Relaxed structures from a DFT study of these cases:
- H2 adsorbed on a full inhibitor layer of trichloro(propyl)silane (bound by Si(nPr)Cl3 + H* → SiC3H7Cl2* + HCl; 2.7 per nm²) on amorphous Al2O3 with 7.2 OH per nm²
- the reaction C3H7Cl2Si* + H2 → C3H8Cl2Si + H* at a full inhibitor layer of trichloro(propyl)silane (bound by Si(nPr)Cl3 + H* → SiC3H7Cl2* + HCl; 2.7 per nm²) on amorphous Al2O3 with 7.2 OH per nm²
- the reaction C3H7Cl2OSi* + H2 → C3H8Cl2OSi + H* at a full inhibitor layer of trichloro(propyl)silane (bound by Si(nPr)Cl3 + H* → SiC3H7Cl2* + HCl; 2.7 per nm²) on amorphous Al2O3 with 7.2 OH per nm²

They can include metastable forms and reference structures, such as a clean host or a free molecule. Learned potentials proposed many of the starting structures, and made any amorphous part.

A slab (36 Al, 9 C, 6 Cl, 32 H, 61 O and 3 Si atoms), relaxed in r2SCAN+rVV10 with the first 52 atoms held:
147
Lattice="10.3634 0 0 -0.0736 10.699 0 0 0 32.5" pbc="T T F"
H 0.559 4.656 6
H 9.607 0.713 6.199
H 5.632 10.403 6.731
O 0.467 5.129 6.829
O 9.748 10.666 6.761
H 9.216 6.821 7.071
O 5.081 10.394 7.52
H 5.85 3.325 7.611
H 1.074 0.032 7.696
O 8.667 6.339 7.703
O 9.895 2.857 7.856
O 7.309 9.059 7.923
O 7.394 1.112 8.008
O 5.21 2.731 8.013
O 2.407 3.369 8.13
Al 9.449 4.684 8.081
Al 1.776 5.05 8.104
O 2.843 6.349 8.106
Al 8.641 10.293 8.097
O 1.708 0.529 8.281
Al 1.059 2.227 8.485
Al 5.694 1.061 8.626
O 7.882 4.029 8.639
O 9.609 8.793 8.656
Al 8.473 2.212 8.85
Al 5.698 9.097 8.78
Al 8.071 7.672 8.858
O 3.776 9.044 9.201
Al 3.864 3.176 9.336
O 0.419 4.942 9.326
O 9.387 0.712 9.424
Al 3.141 7.388 9.432
O 4.031 1.361 9.509
O 6.329 7.542 9.528
Al 2.936 10.63 9.5
O 5.972 10.427 9.972
Al 6.879 4.149 10.114
O 0.801 2.328 10.245
O 5.134 4.168 10.174
Al 10.305 8.272 10.16
O 1.593 7.613 10.329
O 9.011 7.104 10.36
O 7.605 2.534 10.503
O 2.728 4.054 10.619
Al 0.226 0.58 10.739
O 4.096 6.629 10.674
Al 0.954 4.024 10.781
O 1.936 10.629 10.955
O 7.274 5.504 11.122
Al 5.875 6.843 11.183
O 9.971 9.604 11.252
Al 4.009 4.947 11.604
Al 5.882 10.123 11.641
Al 8.89 5.923 11.703
O 10.067 4.552 11.956
Al 8.011 1.814 12.09
Al 1.997 7.286 12.082
O 9.732 1.311 12.207
O 6.375 8.455 12.187
O 4.382 10.534 12.508
O 6.882 0.548 12.58
O 2.47 5.657 12.554
O 5.236 5.971 12.616
O 0.292 7.457 12.69
Al 2.541 10.398 12.693
O 4.503 3.588 12.792
Al 10.092 9.152 12.904
O 2.752 8.538 13.076
O 7.615 3.109 13.183
O 2.296 1.441 13.293
O 8.632 5.938 13.508
O 0.886 10.24 13.538
Al 0.374 1.225 13.724
Al 3.508 2.546 13.785
Al 6.016 3.335 13.799
Al 9.709 4.357 13.831
Al 7.079 8.522 13.86
Al 5.336 0.228 14.045
O 8.828 8.633 13.982
Al 2.259 5.413 14.293
Al 5.154 6.148 14.323
O 0.208 2.885 14.378
O 5.058 1.906 14.492
O 0.558 5.535 14.537
Al 9.976 7.063 14.463
O 2.582 3.732 14.74
H 1.635 3.351 14.812
O 3.509 6.563 14.837
O 6.516 7.153 14.776
O 6.597 9.99 14.789
O 9.398 0.839 14.947
O 6.049 4.72 14.912
Al 2.866 8.326 14.944
O 3.829 10.009 14.929
Al 7.652 5.631 15.092
O 1.027 8.054 15.227
O 8.654 4.168 15.356
Al 7.984 10.695 15.687
Al 9.231 2.522 15.758
O 8.861 6.764 15.94
H 3.795 10.245 15.869
H 0.884 8.274 16.161
O 7.614 1.639 16.316
H 8.494 7.59 16.296
O 3.118 8.368 16.722
O 8.338 9.514 16.912
H 7.042 1.882 17.047
O 10.162 2.534 17.23
Cl 2.728 1.828 17.263
Cl 1.599 4.915 17.712
Cl 5.285 6.487 17.75
Si 1.108 2.912 18.026
Si 3.997 8.109 18.007
Cl 0.643 9.787 18.152
Cl 5.242 9.76 18.276
Si 8.976 9.452 18.379
H 9.165 7.07 18.49
H 7.674 7.604 19.242
C 8.749 7.81 19.187
H 2.209 7.209 19.363
Cl 8.371 0.283 19.579
H 3.772 3.337 19.588
C 3.076 7.841 19.589
C 0.976 2.648 19.855
H 2.673 8.819 19.878
H 1.052 1.568 20.028
H 10.303 2.914 20.099
H 9.904 5.554 20.33
H 4.201 6.233 20.478
H 0.082 7.984 20.519
C 3.408 3.029 20.57
H 1.825 4.484 20.606
C 9.405 7.646 20.562
H 3.55 1.948 20.651
C 3.879 7.243 20.745
C 1.946 3.408 20.767
H 4.794 7.825 20.903
C 9.364 6.197 21.031
H 8.335 5.834 21.087
H 4.037 3.508 21.323
H 8.902 8.292 21.287
H 1.658 3.222 21.807
H 2.153 6.624 21.899
H 9.819 6.079 22.017
C 3.069 7.205 22.035
H 2.778 8.213 22.342
H 3.635 6.754 22.852

A slab (36 Al, 6 C, 4 Cl, 26 H, 60 O and 2 Si atoms), relaxed in r2SCAN+rVV10 with the first 52 atoms held:
134
Lattice="10.3634 0 0 -0.0736 10.699 0 0 0 32.5" pbc="T T F"
H 0.559 4.656 6
H 9.607 0.713 6.199
H 5.632 10.403 6.731
O 0.467 5.129 6.829
O 9.748 10.666 6.761
H 9.216 6.821 7.071
O 5.081 10.394 7.52
H 5.85 3.325 7.611
H 1.074 0.032 7.696
O 8.667 6.339 7.703
O 9.895 2.857 7.856
O 7.309 9.059 7.923
O 7.394 1.112 8.008
O 5.21 2.731 8.013
O 2.407 3.369 8.13
Al 9.449 4.684 8.081
Al 1.776 5.05 8.104
O 2.843 6.349 8.106
Al 8.641 10.293 8.097
O 1.708 0.529 8.281
Al 1.059 2.227 8.485
Al 5.694 1.061 8.626
O 7.882 4.029 8.639
O 9.609 8.793 8.656
Al 8.473 2.212 8.85
Al 5.698 9.097 8.78
Al 8.071 7.672 8.858
O 3.776 9.044 9.201
Al 3.864 3.176 9.336
O 0.419 4.942 9.326
O 9.387 0.712 9.424
Al 3.141 7.388 9.432
O 4.031 1.361 9.509
O 6.329 7.542 9.528
Al 2.936 10.63 9.5
O 5.972 10.427 9.972
Al 6.879 4.149 10.114
O 0.801 2.328 10.245
O 5.134 4.168 10.174
Al 10.305 8.272 10.16
O 1.593 7.613 10.329
O 9.011 7.104 10.36
O 7.605 2.534 10.503
O 2.728 4.054 10.619
Al 0.226 0.58 10.739
O 4.096 6.629 10.674
Al 0.954 4.024 10.781
O 1.936 10.629 10.955
O 7.274 5.504 11.122
Al 5.875 6.843 11.183
O 9.971 9.604 11.252
Al 4.009 4.947 11.604
Al 5.883 10.119 11.638
Al 8.892 5.923 11.701
O 10.065 4.547 11.955
Al 8.009 1.815 12.09
Al 1.994 7.285 12.082
O 9.729 1.311 12.208
O 6.373 8.452 12.192
O 4.385 10.544 12.486
O 6.876 0.551 12.583
O 2.476 5.66 12.565
O 5.239 5.974 12.619
O 0.283 7.446 12.681
Al 2.55 10.4 12.696
O 4.498 3.595 12.79
Al 10.093 9.146 12.906
O 2.75 8.537 13.072
O 7.61 3.116 13.178
O 2.292 1.448 13.286
O 8.623 5.93 13.504
O 0.889 10.236 13.536
Al 0.378 1.22 13.723
Al 3.506 2.548 13.785
Al 6.01 3.347 13.795
Al 9.703 4.343 13.828
Al 7.07 8.516 13.869
Al 5.358 0.249 14.022
O 8.82 8.623 13.977
Al 2.255 5.418 14.304
Al 5.139 6.157 14.322
O 0.201 2.875 14.385
O 5.065 1.921 14.485
O 0.55 5.519 14.533
Al 9.965 7.046 14.454
O 2.585 3.733 14.749
H 1.644 3.352 14.831
O 6.502 7.153 14.803
O 6.601 9.991 14.79
O 9.404 0.824 14.946
O 6.036 4.726 14.92
O 3.504 6.563 14.869
Al 2.849 8.353 14.946
O 3.843 10.063 14.878
Al 7.646 5.619 15.08
O 0.996 8.03 15.213
O 8.643 4.155 15.352
Al 7.997 10.674 15.686
Al 9.224 2.509 15.754
H 3.751 10.271 15.819
O 8.85 6.748 15.933
H 0.867 8.26 16.146
O 7.611 1.616 16.313
H 8.49 7.584 16.271
H 3.057 8.532 16.544
O 8.331 9.479 16.909
H 7.055 1.862 17.053
Cl 2.657 1.728 17.221
O 10.12 2.509 17.245
Cl 1.614 4.829 17.791
Si 1.078 2.837 18.045
Cl 0.628 9.537 18.26
H 8.963 6.926 18.415
Si 8.94 9.322 18.384
C 8.584 7.67 19.127
H 7.495 7.54 19.163
Cl 8.314 0.136 19.595
H 3.7 3.248 19.596
C 0.942 2.487 19.859
H 1.034 1.401 19.978
H 10.265 2.724 20.111
H 9.446 5.278 20.236
C 9.203 7.41 20.504
H 10.275 7.624 20.466
H 3.538 1.811 20.602
C 3.366 2.889 20.571
H 1.744 4.295 20.719
C 1.897 3.216 20.809
H 7.931 5.728 21.021
C 8.994 5.968 20.952
H 8.775 8.098 21.239
H 3.998 3.354 21.33
H 1.63 2.952 21.837
H 9.445 5.784 21.929

A molecule (3 C, 2 Cl, 8 H, 1 O and 1 Si atoms), relaxed in r2SCAN+rVV10:
15
pbc="F F F"
O -1.131 1.893 -2.011
Si -0.141 1.287 -0.873
C 0.747 -0.877 1.574
C 0.171 -1.36 0.25
C -0.804 -0.369 -0.396
H -0.046 -0.622 2.279
H 1.366 0.012 1.441
H 1.37 -1.647 2.032
H 0.985 -1.571 -0.449
H -0.353 -2.308 0.405
H -1.661 -0.19 0.264
H -1.216 -0.788 -1.321
Cl -0.05 2.609 0.699
Cl 1.772 1.127 -1.607
H -1.01 2.804 -2.286
